Relaxed structures from a DFT study of the reaction N-AlEt2* + NH3 + NH3 → N-AlEt(NH2)* + C2H6 + NH3 (co-reactant's ligand exchange; following N-H* + AlEt3 → N-AlEt2* + C2H6; the grafted Al is bonded to one N and one NH2 of the surface) on AlN(10-10), with one NH2 on each top Al and one H on each top N

They can include metastable forms and reference structures, such as a clean host or a free molecule. Learned potentials proposed many of the starting structures, and made any amorphous part.

A slab (Al49C2H42N61), relaxed in r2SCAN+rVV10 with the first 72 atoms held:
154
Lattice="10.556 0 0 -4.6852 8.7729 0 0 0 30" pbc="T T F"
H 1.182 0.505 6
H 3.92 1.971 6
H 6.657 3.428 6
H -1.161 4.895 6
H 1.577 6.352 6
H 4.315 7.818 6
H 2.739 0.37 6.476
H 5.476 1.83 6.475
H 8.215 3.294 6.476
H 0.396 4.754 6.476
H 3.135 6.218 6.476
H 5.872 7.679 6.476
N 1.778 0.233 6.77
N 4.515 1.695 6.77
N 7.253 3.156 6.77
N -0.566 4.62 6.77
N 2.173 6.081 6.771
N 4.91 7.544 6.77
H 8.093 1.277 7.665
H 0.274 2.738 7.665
H 3.012 4.201 7.665
H 5.75 5.662 7.665
H -2.068 7.125 7.665
H 0.67 8.586 7.665
Al 1.391 0.721 8.49
Al 4.128 2.183 8.49
Al 6.866 3.645 8.49
Al -0.952 5.107 8.49
Al 1.786 6.569 8.49
Al 4.524 8.031 8.49
N 8.298 0.921 8.608
N 0.48 2.384 8.607
N 3.218 3.846 8.607
N 5.956 5.308 8.607
N -1.863 6.77 8.607
N 0.875 8.232 8.607
N 3.023 0.95 9.423
N 5.761 2.412 9.423
N -2.057 3.875 9.423
N 0.681 5.337 9.423
N 3.418 6.799 9.423
N -4.4 8.261 9.423
Al 6.633 0.752 9.457
Al 9.371 2.214 9.457
Al 1.553 3.676 9.457
Al 4.29 5.138 9.457
Al 7.028 6.6 9.457
Al -0.79 8.062 9.457
Al 0.003 0.001 11.213
N 6.924 0.212 11.232
Al 2.741 1.463 11.213
N -0.894 1.674 11.232
Al 5.479 2.925 11.213
N 1.844 3.136 11.232
Al -2.339 4.387 11.213
N 4.581 4.598 11.232
Al 0.398 5.849 11.213
N -3.237 6.06 11.232
Al 3.136 7.311 11.213
N -0.499 7.522 11.232
Al 5.278 0.001 12.131
N 1.648 0.214 12.116
Al 8.016 1.463 12.131
N 4.386 1.676 12.116
Al 0.198 2.925 12.131
N 7.124 3.138 12.116
Al 2.936 4.387 12.131
N -0.694 4.6 12.116
Al 5.673 5.849 12.131
N 2.043 6.062 12.116
Al -2.145 7.311 12.131
N 4.781 7.524 12.116
Al 1.368 0.732 13.905
N 8.295 0.943 13.917
Al 4.109 2.193 13.901
N 0.476 2.407 13.921
Al 6.848 3.657 13.903
N 3.213 3.868 13.92
Al -0.965 5.122 13.909
N 5.95 5.33 13.92
Al 1.767 6.579 13.912
N -1.866 6.792 13.917
Al 4.497 8.039 13.91
N 0.871 8.252 13.921
Al 6.655 0.724 14.819
N 3.02 0.94 14.798
Al -1.172 2.192 14.819
N 5.757 2.4 14.794
Al 1.567 3.661 14.822
N -2.057 3.871 14.796
Al 4.3 5.122 14.82
N 0.676 5.335 14.825
Al -3.514 6.585 14.815
N 3.405 6.792 14.823
Al -0.774 8.034 14.819
N 6.144 8.254 14.802
Al 10.531 0.02 16.578
N 6.934 0.197 16.61
Al 2.726 1.493 16.566
N 9.646 1.671 16.609
Al 5.459 2.953 16.561
N 1.838 3.145 16.611
Al -2.348 4.421 16.563
N 4.572 4.606 16.606
Al 0.432 5.869 16.623
N -3.225 6.076 16.603
Al 3.109 7.291 16.627
N -0.496 7.512 16.615
N 1.647 0.213 17.399
N 4.402 1.648 17.409
N 7.132 3.132 17.379
N -0.685 4.58 17.435
N 4.803 7.494 17.438
Al 8 1.463 17.538
Al 0.204 2.888 17.533
Al 2.933 4.383 17.541
Al 5.701 5.813 17.529
Al -2.147 7.326 17.532
Al 0.603 8.761 17.486
N 2.042 6.058 17.575
H 1.468 0.605 18.335
H 4.229 2.051 18.342
H 6.927 3.512 18.313
H -0.848 4.844 18.408
H 4.611 7.739 18.417
N 0.438 2.27 19.242
N 3.235 3.703 19.22
N 5.96 5.227 19.23
N 8.013 1.149 19.327
N -1.976 7.136 19.335
N 0.872 8.233 19.27
Al 1.803 6.526 19.436
H 2.58 2.998 19.537
H -0.339 1.699 19.563
H 6.126 0.191 19.71
H 5.433 4.492 19.678
H -0.044 8.166 19.717
H 8.237 0.258 19.766
H 6.669 5.599 19.842
H -1.579 6.378 19.87
H -2.617 7.636 19.937
H 8.132 1.902 19.99
H 0.667 2.899 20
H 3.439 4.298 20.012
H 4.267 6.412 20.03
N 3.431 6.974 20.176
H -0.127 4.854 20.264
C 0.622 5.519 20.715
H 0.027 6.316 21.187
H 3.413 7.206 21.164
H 1.858 3.874 21.494
C 1.317 4.753 21.851
H 2.057 5.381 22.355
H 0.614 4.406 22.615

A slab (Al49C2H42N61), relaxed in r2SCAN+rVV10 with the first 72 atoms held:
154
Lattice="10.556 0 0 -4.6852 8.7729 0 0 0 30" pbc="T T F"
H 1.182 0.505 6
H 3.92 1.971 6
H 6.657 3.428 6
H -1.161 4.895 6
H 1.577 6.352 6
H 4.315 7.818 6
H 2.739 0.37 6.476
H 5.476 1.83 6.475
H 8.215 3.294 6.476
H 0.396 4.754 6.476
H 3.135 6.218 6.476
H 5.872 7.679 6.476
N 1.778 0.233 6.77
N 4.515 1.695 6.77
N 7.253 3.156 6.77
N -0.566 4.62 6.77
N 2.173 6.081 6.771
N 4.91 7.544 6.77
H 8.093 1.277 7.665
H 0.274 2.738 7.665
H 3.012 4.201 7.665
H 5.75 5.662 7.665
H -2.068 7.125 7.665
H 0.67 8.586 7.665
Al 1.391 0.721 8.49
Al 4.128 2.183 8.49
Al 6.866 3.645 8.49
Al -0.952 5.107 8.49
Al 1.786 6.569 8.49
Al 4.524 8.031 8.49
N 8.298 0.921 8.608
N 0.48 2.384 8.607
N 3.218 3.846 8.607
N 5.956 5.308 8.607
N -1.863 6.77 8.607
N 0.875 8.232 8.607
N 3.023 0.95 9.423
N 5.761 2.412 9.423
N -2.057 3.875 9.423
N 0.681 5.337 9.423
N 3.418 6.799 9.423
N -4.4 8.261 9.423
Al 6.633 0.752 9.457
Al 9.371 2.214 9.457
Al 1.553 3.676 9.457
Al 4.29 5.138 9.457
Al 7.028 6.6 9.457
Al -0.79 8.062 9.457
Al 0.003 0.001 11.213
N 6.924 0.212 11.232
Al 2.741 1.463 11.213
N -0.894 1.674 11.232
Al 5.479 2.925 11.213
N 1.844 3.136 11.232
Al -2.339 4.387 11.213
N 4.581 4.598 11.232
Al 0.398 5.849 11.213
N -3.237 6.06 11.232
Al 3.136 7.311 11.213
N -0.499 7.522 11.232
Al 5.278 0.001 12.131
N 1.648 0.214 12.116
Al 8.016 1.463 12.131
N 4.386 1.676 12.116
Al 0.198 2.925 12.131
N 7.124 3.138 12.116
Al 2.936 4.387 12.131
N -0.694 4.6 12.116
Al 5.673 5.849 12.131
N 2.043 6.062 12.116
Al -2.145 7.311 12.131
N 4.781 7.524 12.116
Al 1.37 0.731 13.91
N 8.294 0.945 13.918
Al 4.109 2.194 13.905
N 0.476 2.405 13.92
Al 6.846 3.656 13.907
N 3.214 3.868 13.918
Al -0.97 5.121 13.907
N 5.953 5.331 13.918
Al 1.766 6.579 13.91
N -1.867 6.794 13.917
Al 4.499 8.042 13.909
N 0.871 8.254 13.921
Al 6.652 0.727 14.821
N 3.021 0.944 14.809
Al -1.171 2.192 14.819
N 5.753 2.401 14.809
Al 1.565 3.66 14.814
N -2.062 3.868 14.804
Al 4.304 5.125 14.811
N 0.671 5.332 14.812
Al -3.512 6.586 14.815
N 3.409 6.796 14.813
Al -0.773 8.038 14.82
N 6.143 8.255 14.81
Al 10.526 0.018 16.59
N 6.933 0.218 16.611
Al 2.728 1.483 16.585
N 9.652 1.677 16.611
Al 5.462 2.944 16.582
N 1.849 3.14 16.605
Al -2.346 4.421 16.572
N 4.586 4.6 16.595
Al 0.422 5.879 16.606
N -3.221 6.074 16.6
Al 3.096 7.307 16.612
N -0.5 7.52 16.608
N 1.641 0.204 17.413
N 7.128 3.144 17.418
N -0.679 4.58 17.429
N 4.782 7.495 17.439
Al 8.011 1.469 17.539
N 4.405 1.636 17.458
Al 0.213 2.895 17.531
Al 2.925 4.425 17.466
Al 5.7 5.827 17.517
N 2.032 6.07 17.503
Al -2.136 7.323 17.535
Al 0.624 8.717 17.524
H 1.487 0.59 18.356
H 4.232 1.962 18.412
H 6.898 3.467 18.366
H -0.837 4.861 18.399
H 4.594 7.682 18.434
N 0.516 2.321 19.243
N 8.08 1.161 19.329
N 3.087 4.27 19.301
N 6.003 5.305 19.251
N -1.893 7.1 19.319
N 0.997 8.118 19.259
H 6.971 5.451 19.528
Al 1.947 6.264 19.467
H -0.233 1.732 19.594
H 6.304 0.048 19.672
H 4.042 4.3 19.653
H 8.46 0.328 19.761
H 2.618 3.503 19.767
H -1.28 6.473 19.815
H 0.133 8.097 19.798
H 5.464 5.839 19.924
H 8.159 1.934 19.977
H 0.706 2.989 19.978
H -2.604 7.413 19.965
H -0.198 4.835 20.354
N 3.422 6.998 20.355
C 0.605 5.468 20.759
H 3.888 6.314 20.942
H 3.153 7.736 20.999
H 0.082 6.331 21.196
H 1.728 3.781 21.639
C 1.248 4.717 21.936
H 2.029 5.323 22.404
H 0.525 4.463 22.718

A slab (Al49C2H42N61), relaxed in r2SCAN+rVV10 with the first 72 atoms held:
154
Lattice="10.556 0 0 -4.6852 8.7729 0 0 0 30" pbc="T T F"
H 1.182 0.505 6
H 3.92 1.971 6
H 6.657 3.428 6
H -1.161 4.895 6
H 1.577 6.352 6
H 4.315 7.818 6
H 2.739 0.37 6.476
H 5.476 1.83 6.475
H 8.215 3.294 6.476
H 0.396 4.754 6.476
H 3.135 6.218 6.476
H 5.872 7.679 6.476
N 1.778 0.233 6.77
N 4.515 1.695 6.77
N 7.253 3.156 6.77
N -0.566 4.62 6.77
N 2.173 6.081 6.771
N 4.91 7.544 6.77
H 8.093 1.277 7.665
H 0.274 2.738 7.665
H 3.012 4.201 7.665
H 5.75 5.662 7.665
H -2.068 7.125 7.665
H 0.67 8.586 7.665
Al 1.391 0.721 8.49
Al 4.128 2.183 8.49
Al 6.866 3.645 8.49
Al -0.952 5.107 8.49
Al 1.786 6.569 8.49
Al 4.524 8.031 8.49
N 8.298 0.921 8.608
N 0.48 2.384 8.607
N 3.218 3.846 8.607
N 5.956 5.308 8.607
N -1.863 6.77 8.607
N 0.875 8.232 8.607
N 3.023 0.95 9.423
N 5.761 2.412 9.423
N -2.057 3.875 9.423
N 0.681 5.337 9.423
N 3.418 6.799 9.423
N -4.4 8.261 9.423
Al 6.633 0.752 9.457
Al 9.371 2.214 9.457
Al 1.553 3.676 9.457
Al 4.29 5.138 9.457
Al 7.028 6.6 9.457
Al -0.79 8.062 9.457
Al 0.003 0.001 11.213
N 6.924 0.212 11.232
Al 2.741 1.463 11.213
N -0.894 1.674 11.232
Al 5.479 2.925 11.213
N 1.844 3.136 11.232
Al -2.339 4.387 11.213
N 4.581 4.598 11.232
Al 0.398 5.849 11.213
N -3.237 6.06 11.232
Al 3.136 7.311 11.213
N -0.499 7.522 11.232
Al 5.278 0.001 12.131
N 1.648 0.214 12.116
Al 8.016 1.463 12.131
N 4.386 1.676 12.116
Al 0.198 2.925 12.131
N 7.124 3.138 12.116
Al 2.936 4.387 12.131
N -0.694 4.6 12.116
Al 5.673 5.849 12.131
N 2.043 6.062 12.116
Al -2.145 7.311 12.131
N 4.781 7.524 12.116
Al 1.369 0.731 13.904
N 8.294 0.943 13.917
Al 4.109 2.193 13.902
N 0.476 2.407 13.921
Al 6.847 3.658 13.905
N 3.214 3.868 13.92
Al -0.966 5.121 13.911
N 5.95 5.331 13.921
Al 1.765 6.579 13.912
N -1.866 6.791 13.917
Al 4.497 8.039 13.908
N 0.873 8.253 13.921
Al 6.654 0.726 14.819
N 3.019 0.939 14.795
Al -1.174 2.197 14.815
N 5.756 2.401 14.798
Al 1.567 3.662 14.82
N -2.061 3.872 14.802
Al 4.302 5.122 14.821
N 0.677 5.335 14.822
Al -3.511 6.582 14.819
N 3.406 6.794 14.823
Al -0.773 8.033 14.819
N 6.143 8.251 14.797
Al 10.532 0.025 16.565
N 6.933 0.206 16.615
Al 2.725 1.494 16.562
N 9.645 1.675 16.604
Al 5.458 2.953 16.566
N 1.845 3.15 16.608
Al -2.343 4.42 16.578
N 4.579 4.61 16.61
Al 0.427 5.859 16.626
N -3.222 6.074 16.608
Al 3.098 7.294 16.62
N -0.489 7.509 16.61
N 1.646 0.203 17.38
N 4.397 1.647 17.409
N 7.122 3.138 17.4
N -0.684 4.565 17.438
N 4.79 7.504 17.434
Al 8.006 1.475 17.532
Al 0.213 2.884 17.53
Al 2.943 4.386 17.545
Al 5.703 5.825 17.532
Al -2.134 7.327 17.539
Al 0.597 8.761 17.485
N 2.046 6.059 17.569
H 1.444 0.586 18.314
H 4.159 2.016 18.342
H 6.895 3.503 18.337
H -0.784 4.863 18.417
H 4.656 7.779 18.408
N 0.562 2.338 19.228
N 3.347 3.753 19.223
N 6.085 5.291 19.241
N 8.063 1.226 19.338
N -1.876 7.138 19.325
N 0.899 8.255 19.272
Al 1.791 6.534 19.42
H 4.297 3.922 19.537
H 6.998 5.614 19.552
H 6.168 0.206 19.7
H 1.466 2.388 19.675
H -0.014 8.204 19.731
H -1.249 6.465 19.765
H 8.479 0.473 19.864
H -0.14 1.977 19.856
H 8.022 2.04 19.938
H 2.74 3.933 20.013
H 0.527 4.421 20.025
H 5.439 5.488 19.995
H -2.562 7.459 19.994
N 0.527 5.427 20.178
H 4.22 7.344 20.318
C 3.307 6.859 20.688
H 3.647 5.869 21.017
H 0.349 5.565 21.167
H 2.512 8.644 21.695
C 2.807 7.617 21.93
H 1.928 7.132 22.365
H 3.558 7.675 22.724

A slab (Al49C2H42N61), relaxed in r2SCAN+rVV10 with the first 72 atoms held:
154
Lattice="10.556 0 0 -4.6852 8.7729 0 0 0 30" pbc="T T F"
H 1.182 0.505 6
H 3.92 1.971 6
H 6.657 3.428 6
H -1.161 4.895 6
H 1.577 6.352 6
H 4.315 7.818 6
H 2.739 0.37 6.476
H 5.476 1.83 6.475
H 8.215 3.294 6.476
H 0.396 4.754 6.476
H 3.135 6.218 6.476
H 5.872 7.679 6.476
N 1.778 0.233 6.77
N 4.515 1.695 6.77
N 7.253 3.156 6.77
N -0.566 4.62 6.77
N 2.173 6.081 6.771
N 4.91 7.544 6.77
H 8.093 1.277 7.665
H 0.274 2.738 7.665
H 3.012 4.201 7.665
H 5.75 5.662 7.665
H -2.068 7.125 7.665
H 0.67 8.586 7.665
Al 1.391 0.721 8.49
Al 4.128 2.183 8.49
Al 6.866 3.645 8.49
Al -0.952 5.107 8.49
Al 1.786 6.569 8.49
Al 4.524 8.031 8.49
N 8.298 0.921 8.608
N 0.48 2.384 8.607
N 3.218 3.846 8.607
N 5.956 5.308 8.607
N -1.863 6.77 8.607
N 0.875 8.232 8.607
N 3.023 0.95 9.423
N 5.761 2.412 9.423
N -2.057 3.875 9.423
N 0.681 5.337 9.423
N 3.418 6.799 9.423
N -4.4 8.261 9.423
Al 6.633 0.752 9.457
Al 9.371 2.214 9.457
Al 1.553 3.676 9.457
Al 4.29 5.138 9.457
Al 7.028 6.6 9.457
Al -0.79 8.062 9.457
Al 0.003 0.001 11.213
N 6.924 0.212 11.232
Al 2.741 1.463 11.213
N -0.894 1.674 11.232
Al 5.479 2.925 11.213
N 1.844 3.136 11.232
Al -2.339 4.387 11.213
N 4.581 4.598 11.232
Al 0.398 5.849 11.213
N -3.237 6.06 11.232
Al 3.136 7.311 11.213
N -0.499 7.522 11.232
Al 5.278 0.001 12.131
N 1.648 0.214 12.116
Al 8.016 1.463 12.131
N 4.386 1.676 12.116
Al 0.198 2.925 12.131
N 7.124 3.138 12.116
Al 2.936 4.387 12.131
N -0.694 4.6 12.116
Al 5.673 5.849 12.131
N 2.043 6.062 12.116
Al -2.145 7.311 12.131
N 4.781 7.524 12.116
Al 1.373 0.733 13.908
N 8.298 0.948 13.917
Al 4.105 2.194 13.905
N 0.481 2.406 13.921
Al 6.841 3.656 13.906
N 3.214 3.868 13.922
Al -0.972 5.121 13.903
N 5.951 5.33 13.924
Al 1.769 6.572 13.914
N -1.872 6.793 13.918
Al 4.503 8.042 13.906
N 0.872 8.25 13.919
Al 6.653 0.724 14.807
N 3.02 0.94 14.81
Al -1.165 2.198 14.808
N 5.752 2.398 14.805
Al 1.569 3.664 14.83
N -2.065 3.868 14.803
Al 4.298 5.125 14.829
N 0.66 5.325 14.797
Al -3.513 6.583 14.82
N 3.421 6.803 14.8
Al -0.773 8.033 14.818
N -4.408 8.257 14.811
Al 10.542 0.02 16.581
N 6.941 0.215 16.602
Al 2.734 1.49 16.584
N -0.894 1.681 16.609
Al 5.447 2.948 16.574
N 1.849 3.134 16.617
Al -2.356 4.423 16.566
N 4.585 4.6 16.616
Al 0.449 5.868 16.605
N -3.226 6.078 16.619
Al 3.087 7.271 16.61
N -0.496 7.518 16.607
N 1.651 0.201 17.432
N 4.412 1.628 17.448
N 7.123 3.129 17.41
N -0.697 4.578 17.429
N 2.04 6.052 17.438
N 4.786 7.509 17.442
Al 8.011 1.475 17.461
Al 0.223 2.91 17.529
Al 5.688 5.823 17.532
Al -2.12 7.317 17.538
Al 0.623 8.739 17.488
Al 2.911 4.448 17.561
H 6.894 3.529 18.334
H 1.444 0.555 18.373
H 4.161 1.997 18.375
H -0.83 4.869 18.398
H 4.631 7.74 18.425
H 1.379 7.224 18.981
N 3.312 3.778 19.246
N 6.087 5.295 19.244
N 8.208 1.188 19.341
N 0.512 2.382 19.267
N -1.824 7.113 19.34
N 1.045 8.171 19.254
H 9.193 1.002 19.548
H 4.284 3.846 19.531
H 1.474 2.518 19.57
H 6.94 5.716 19.598
H 0.144 8.018 19.718
H 8.045 2.096 19.778
H -1.363 6.357 19.825
H -0.072 2.687 20.035
H 2.773 4.144 20.023
H 5.396 5.387 19.977
H -2.448 7.556 20.003
H 3.568 6.599 20.377
Al 7.049 0.068 20.466
H 5.531 8.18 20.63
C 3.539 7.399 21.133
H 5.401 1.709 21.452
C 4.974 7.81 21.499
N 6.237 1.174 21.633
H 5.567 6.985 21.912
H 3.067 6.931 22.007
H 4.99 8.614 22.241
H 6.47 1.263 22.609
